Relaxed structures: Im-3m Mo(111) on I4/mmm NbPd3(101)

4 cells of Mo(111) on 4 of NbPd3(101), with [1-21] along [010]; the film is strained by +1.0% and −0.1% in the plane and −0.2% along its normal. The learned potential PET-MAD placed the film on the substrate, for up to three pairs of terminations. DFT then relaxed up to 6 Å on each side of the interface, with the rest of the substrate held and the rest of the film rigid, and the same atoms of each slab alone.

The interface (Mo52Nb16Pd48), relaxed in r2SCAN+rVV10:
116
Lattice="-7.7926 0 0 0 -8.8942 0 0 0 38.4" pbc="T T F"
Pd -5.848 -8.638 6.859
Pd -1.951 -8.638 6.859
Pd -3.899 -4.19 6.859
Pd -0.003 -4.19 6.859
Pd -5.846 -5.961 7.604
Pd -1.95 -5.961 7.604
Pd -3.898 -1.514 7.604
Pd -0.002 -1.514 7.604
Pd -3.898 -7.741 8.499
Pd -0.002 -7.741 8.499
Pd -5.846 -3.294 8.499
Pd -1.95 -3.294 8.499
Nb -3.899 -5.114 9.237
Nb -0.003 -5.114 9.237
Nb -5.847 -0.667 9.237
Nb -1.951 -0.667 9.237
Pd -5.846 -6.92 10.238
Pd -1.95 -6.92 10.238
Pd -3.898 -2.473 10.238
Pd -0.002 -2.473 10.238
Pd -3.899 -8.704 11.085
Pd -0.002 -8.704 11.085
Pd -5.847 -4.257 11.085
Pd -1.95 -4.257 11.085
Pd -3.896 -6.064 11.936
Pd 0 -6.064 11.936
Pd -5.845 -1.617 11.936
Pd -1.948 -1.617 11.936
Nb -5.845 -7.861 12.812
Nb -1.948 -7.861 12.812
Nb -3.896 -3.414 12.812
Nb 0 -3.414 12.812
Pd -5.845 -5.211 13.688
Pd -1.948 -5.211 13.688
Pd -3.896 -0.763 13.688
Pd 0 -0.763 13.688
Pd -7.765 -6.994 14.539
Pd -3.911 -6.997 14.505
Pd -5.897 -2.592 14.537
Pd -1.92 -2.559 14.64
Pd -5.865 -8.835 15.415
Pd -1.897 -8.747 15.358
Pd -3.902 -4.337 15.414
Pd -0.003 -4.365 15.504
Nb -4.028 -1.761 16.234
Nb -1.923 -6.106 16.279
Nb -5.916 -6.158 16.361
Nb -7.732 -1.704 16.448
Pd -3.888 -7.932 16.971
Pd -7.664 -7.918 17.165
Pd -5.911 -3.462 17.244
Pd -1.898 -3.654 17.365
Pd -2.186 -1.054 17.735
Pd -4.033 -5.329 17.903
Pd -5.637 -0.81 18.169
Pd -7.635 -5.215 18.504
Pd -1.881 -7.254 18.649
Pd -3.981 -2.874 19.18
Pd -0.261 -0.734 19.394
Pd -4.492 -7.388 19.467
Nb -6.713 -2.973 19.838
Nb -6.967 -7.282 19.922
Nb -2.585 -5.073 20.059
Nb -2.941 -0.584 20.143
Mo -5.403 -5.081 20.934
Mo -1.508 -2.85 21.009
Mo -5.489 -0.698 21.005
Mo -1.508 -7.332 21.21
Mo -0.169 -5.07 21.857
Mo -4.165 -2.888 21.895
Mo -4.142 -7.306 22.017
Mo -0.217 -0.656 22.01
Mo -6.703 -7.322 22.802
Mo -2.835 -5.083 22.817
Mo -6.727 -2.885 22.789
Mo -2.881 -0.657 22.842
Mo -5.442 -5.08 23.699
Mo -1.551 -2.884 23.699
Mo -5.446 -0.663 23.727
Mo -1.532 -7.307 23.76
Mo -4.15 -7.311 24.647
Mo -0.244 -5.091 24.602
Mo -4.155 -2.887 24.623
Mo -0.254 -0.661 24.638
Mo -6.75 -7.312 25.494
Mo -2.86 -5.089 25.498
Mo -6.757 -2.879 25.496
Mo -2.857 -0.658 25.497
Mo -1.573 -7.321 26.396
Mo -5.469 -5.098 26.396
Mo -1.573 -2.874 26.396
Mo -5.469 -0.651 26.396
Mo -4.17 -7.322 27.348
Mo -0.274 -5.099 27.348
Mo -4.17 -2.875 27.348
Mo -0.274 -0.652 27.348
Mo -6.769 -7.322 28.238
Mo -2.873 -5.099 28.238
Mo -6.769 -2.875 28.238
Mo -2.873 -0.651 28.238
Mo -1.572 -7.324 29.131
Mo -5.469 -5.1 29.131
Mo -1.572 -2.877 29.131
Mo -5.469 -0.653 29.131
Mo -4.171 -7.323 30.122
Mo -0.274 -5.099 30.122
Mo -4.171 -2.876 30.122
Mo -0.274 -0.652 30.122
Mo -6.772 -7.326 30.837
Mo -2.876 -5.102 30.837
Mo -6.772 -2.879 30.837
Mo -2.876 -0.655 30.837
Mo -1.575 -7.327 31.558
Mo -5.472 -5.103 31.558
Mo -1.575 -2.88 31.558
Mo -5.472 -0.656 31.558

The strained slab of Im-3m Mo(111) alone (Mo52), relaxed in r2SCAN+rVV10:
52
Lattice="-7.7926 0 0 0 -8.8942 0 0 0 24" pbc="T T F"
Mo -1.534 -7.342 6.832
Mo -5.43 -5.119 6.832
Mo -1.534 -2.895 6.832
Mo -5.43 -0.672 6.832
Mo -4.127 -7.342 7.559
Mo -0.231 -5.119 7.559
Mo -4.127 -2.895 7.559
Mo -0.231 -0.671 7.559
Mo -6.701 -7.342 8.29
Mo -2.805 -5.119 8.29
Mo -6.701 -2.895 8.29
Mo -2.805 -0.671 8.29
Mo -1.549 -7.342 9.276
Mo -5.445 -5.119 9.276
Mo -1.549 -2.895 9.276
Mo -5.445 -0.671 9.276
Mo -4.146 -7.342 10.162
Mo -0.25 -5.119 10.162
Mo -4.146 -2.895 10.162
Mo -0.25 -0.671 10.162
Mo -6.747 -7.342 11.09
Mo -2.851 -5.119 11.09
Mo -6.747 -2.895 11.09
Mo -2.851 -0.672 11.09
Mo -1.568 -7.342 11.988
Mo -5.465 -5.118 11.988
Mo -1.568 -2.895 11.988
Mo -5.465 -0.671 11.988
Mo -4.166 -7.343 12.941
Mo -0.269 -5.119 12.941
Mo -4.166 -2.896 12.941
Mo -0.269 -0.672 12.941
Mo -6.765 -7.343 13.831
Mo -2.869 -5.119 13.831
Mo -6.765 -2.896 13.831
Mo -2.869 -0.672 13.831
Mo -1.568 -7.344 14.724
Mo -5.464 -5.121 14.724
Mo -1.568 -2.897 14.724
Mo -5.464 -0.674 14.724
Mo -4.166 -7.344 15.715
Mo -0.27 -5.12 15.715
Mo -4.166 -2.896 15.715
Mo -0.27 -0.673 15.715
Mo -6.768 -7.347 16.43
Mo -2.871 -5.123 16.43
Mo -6.768 -2.9 16.43
Mo -2.871 -0.676 16.43
Mo -1.571 -7.348 17.151
Mo -5.467 -5.124 17.151
Mo -1.571 -2.901 17.151
Mo -5.467 -0.677 17.151

The interface (Mo52Nb16Pd48), relaxed in r2SCAN+rVV10:
116
Lattice="-7.7926 0 0 0 -8.8942 0 0 0 38.4" pbc="T T F"
Pd -5.847 -5.935 6.856
Pd -1.951 -5.935 6.856
Pd -3.899 -1.488 6.856
Pd -0.003 -1.488 6.856
Pd -3.897 -7.774 7.713
Pd -0.001 -7.774 7.713
Pd -5.845 -3.327 7.713
Pd -1.949 -3.327 7.713
Nb -7.79 -5.095 8.475
Nb -3.894 -5.095 8.475
Nb -5.842 -0.648 8.475
Nb -1.946 -0.648 8.475
Pd -5.845 -6.916 9.445
Pd -1.949 -6.916 9.445
Pd -3.897 -2.469 9.445
Pd -0.001 -2.469 9.445
Pd -3.899 -8.697 10.296
Pd -0.003 -8.697 10.296
Pd -5.847 -4.25 10.296
Pd -1.951 -4.25 10.296
Pd -3.896 -6.042 11.14
Pd 0 -6.042 11.14
Pd -5.844 -1.595 11.14
Pd -1.948 -1.595 11.14
Nb -5.845 -7.861 12.013
Nb -1.948 -7.861 12.013
Nb -3.896 -3.414 12.013
Nb 0 -3.414 12.013
Pd -5.845 -5.211 12.889
Pd -1.948 -5.211 12.889
Pd -3.896 -0.763 12.889
Pd 0 -0.763 12.889
Pd -3.896 -7.007 13.765
Pd 0 -7.007 13.765
Pd -5.845 -2.56 13.765
Pd -1.948 -2.56 13.765
Pd -5.838 -8.825 14.635
Pd -1.941 -8.813 14.648
Pd -3.914 -4.354 14.645
Pd -7.778 -4.336 14.619
Nb -5.83 -6.159 15.506
Nb -1.946 -6.127 15.476
Nb -3.969 -1.744 15.514
Nb -7.751 -1.73 15.55
Pd -7.728 -7.974 16.339
Pd -3.918 -7.984 16.348
Pd -1.94 -3.522 16.348
Pd -5.851 -3.466 16.447
Pd -7.721 -5.31 17.176
Pd -2.089 -1.013 17.22
Pd -3.936 -5.314 17.282
Pd -5.802 -0.872 17.42
Pd -1.912 -7.156 17.904
Pd -5.71 -7.092 18.18
Pd -7.781 -2.779 18.362
Pd -4.028 -2.722 18.38
Nb -2.025 -4.442 18.818
Nb -0.209 -0.182 18.763
Nb -3.679 -8.73 19.042
Pd -7.774 -6.374 19.583
Nb -5.99 -4.205 19.892
Pd -2.034 -1.868 20.036
Pd -6.04 -8.753 20.305
Pd -2.562 -6.485 20.341
Mo -5.008 -6.373 20.975
Mo -4.737 -2.069 20.981
Mo -0.849 -4.181 21.139
Mo -0.93 -8.524 21.232
Mo -3.483 -4.188 21.832
Mo -7.388 -1.93 21.83
Mo -3.528 -8.674 21.931
Mo -7.363 -6.365 22.085
Mo -6.073 -4.161 22.804
Mo -2.211 -1.952 22.812
Mo -6.105 -8.611 22.929
Mo -2.18 -6.371 22.936
Mo -4.784 -6.377 23.699
Mo -0.894 -4.149 23.734
Mo -4.815 -1.973 23.675
Mo -0.919 -8.623 23.759
Mo -3.512 -8.63 24.621
Mo -3.507 -4.161 24.609
Mo -7.409 -1.953 24.598
Mo -7.393 -6.38 24.692
Mo -6.095 -8.63 25.542
Mo -6.093 -4.159 25.521
Mo -2.224 -1.958 25.524
Mo -2.217 -6.391 25.552
Mo -0.925 -8.619 26.416
Mo -4.821 -6.395 26.416
Mo -0.925 -4.172 26.416
Mo -4.821 -1.948 26.416
Mo -3.522 -8.62 27.369
Mo -7.418 -6.396 27.369
Mo -3.522 -4.173 27.369
Mo -7.418 -1.949 27.369
Mo -6.121 -8.62 28.258
Mo -2.225 -6.396 28.258
Mo -6.121 -4.173 28.258
Mo -2.225 -1.949 28.258
Mo -0.924 -8.621 29.151
Mo -4.821 -6.398 29.151
Mo -0.924 -4.174 29.151
Mo -4.821 -1.95 29.151
Mo -3.522 -8.62 30.143
Mo -7.419 -6.397 30.143
Mo -3.522 -4.173 30.143
Mo -7.419 -1.95 30.143
Mo -6.124 -8.623 30.857
Mo -2.228 -6.4 30.857
Mo -6.124 -4.176 30.857
Mo -2.228 -1.953 30.857
Mo -0.927 -8.624 31.578
Mo -4.824 -6.401 31.578
Mo -0.927 -4.177 31.578
Mo -4.824 -1.954 31.578

The interface (Mo52Nb16Pd48), relaxed in r2SCAN+rVV10:
116
Lattice="-7.7926 0 0 0 -8.8942 0 0 0 38.4" pbc="T T F"
Pd -5.847 -5.168 6.845
Pd -1.951 -5.168 6.845
Pd -3.899 -0.721 6.845
Pd -0.003 -0.721 6.845
Nb -3.901 -6.774 7.813
Nb -0.004 -6.774 7.813
Nb -5.849 -2.327 7.813
Nb -1.953 -2.327 7.813
Pd -5.846 -8.568 8.453
Pd -1.95 -8.568 8.453
Pd -3.898 -4.12 8.453
Pd -0.002 -4.12 8.453
Pd -5.848 -5.95 9.435
Pd -1.952 -5.95 9.435
Pd -3.9 -1.502 9.435
Pd -0.004 -1.502 9.435
Pd -3.897 -7.763 10.294
Pd 0 -7.763 10.294
Pd -5.845 -3.316 10.294
Pd -1.949 -3.316 10.294
Nb -3.897 -5.107 11.204
Nb -0.001 -5.107 11.204
Nb -5.845 -0.66 11.204
Nb -1.949 -0.66 11.204
Pd -5.845 -6.918 12.033
Pd -1.948 -6.918 12.033
Pd -3.896 -2.47 12.033
Pd 0 -2.47 12.033
Pd -3.896 -8.714 12.909
Pd 0 -8.714 12.909
Pd -5.845 -4.267 12.909
Pd -1.948 -4.267 12.909
Pd -3.896 -6.064 13.785
Pd 0 -6.064 13.785
Pd -5.845 -1.617 13.785
Pd -1.948 -1.617 13.785
Nb -5.837 -7.885 14.666
Nb -1.947 -7.888 14.668
Nb -7.776 -3.396 14.661
Nb -3.918 -3.417 14.688
Pd -5.818 -5.193 15.519
Pd -1.964 -5.212 15.513
Pd -3.944 -0.793 15.528
Pd -7.76 -0.796 15.581
Pd -7.721 -7.03 16.341
Pd -1.962 -2.59 16.338
Pd -3.914 -7.034 16.379
Pd -5.83 -2.567 16.52
Pd -7.762 -4.331 17.199
Pd -2.023 0 17.211
Pd -5.796 -8.796 17.39
Pd -3.938 -4.374 17.372
Nb -1.891 -6.245 17.96
Nb -5.746 -6.119 18.176
Nb -7.777 -1.782 18.295
Nb -3.916 -1.69 18.282
Pd -0.18 -8.111 18.805
Pd -1.957 -3.43 18.869
Pd -3.774 -7.885 19.066
Pd -5.772 -3.288 19.354
Pd -7.757 -5.395 19.629
Pd -2.037 -0.966 20.05
Pd -2.741 -5.544 20.214
Pd -6.075 -7.664 20.384
Mo -4.851 -1.014 20.991
Mo -5.089 -5.327 21.13
Mo -1.062 -7.536 21.176
Mo -0.793 -3.217 21.18
Mo -3.519 -3.149 21.741
Mo -3.608 -7.627 21.902
Mo -7.468 -0.946 21.851
Mo -7.484 -5.438 22.144
Mo -6.14 -3.133 22.762
Mo -2.296 -0.95 22.794
Mo -2.277 -5.357 22.883
Mo -6.193 -7.613 22.962
Mo -4.881 -0.954 23.635
Mo -1.028 -7.646 23.739
Mo -4.864 -5.377 23.685
Mo -1.002 -3.149 23.713
Mo -3.591 -7.625 24.622
Mo -3.601 -3.151 24.583
Mo -7.489 -0.962 24.591
Mo -7.481 -5.382 24.694
Mo -6.181 -7.633 25.546
Mo -2.307 -5.386 25.532
Mo -6.175 -3.159 25.501
Mo -2.301 -0.957 25.514
Mo -1.01 -7.616 26.405
Mo -4.907 -5.392 26.405
Mo -1.01 -3.169 26.405
Mo -4.907 -0.945 26.405
Mo -3.608 -7.617 27.358
Mo -7.504 -5.393 27.358
Mo -3.608 -3.17 27.358
Mo -7.504 -0.946 27.358
Mo -6.207 -7.617 28.247
Mo -2.311 -5.393 28.247
Mo -6.207 -3.17 28.247
Mo -2.311 -0.946 28.247
Mo -1.01 -7.618 29.14
Mo -4.906 -5.395 29.14
Mo -1.01 -3.171 29.14
Mo -4.906 -0.948 29.14
Mo -3.608 -7.618 30.132
Mo -7.504 -5.394 30.132
Mo -3.608 -3.171 30.132
Mo -7.504 -0.947 30.132
Mo -6.21 -7.621 30.846
Mo -2.313 -5.397 30.846
Mo -6.21 -3.174 30.846
Mo -2.313 -0.95 30.846
Mo -1.013 -7.622 31.567
Mo -4.909 -5.398 31.567
Mo -1.013 -3.175 31.567
Mo -4.909 -0.951 31.567
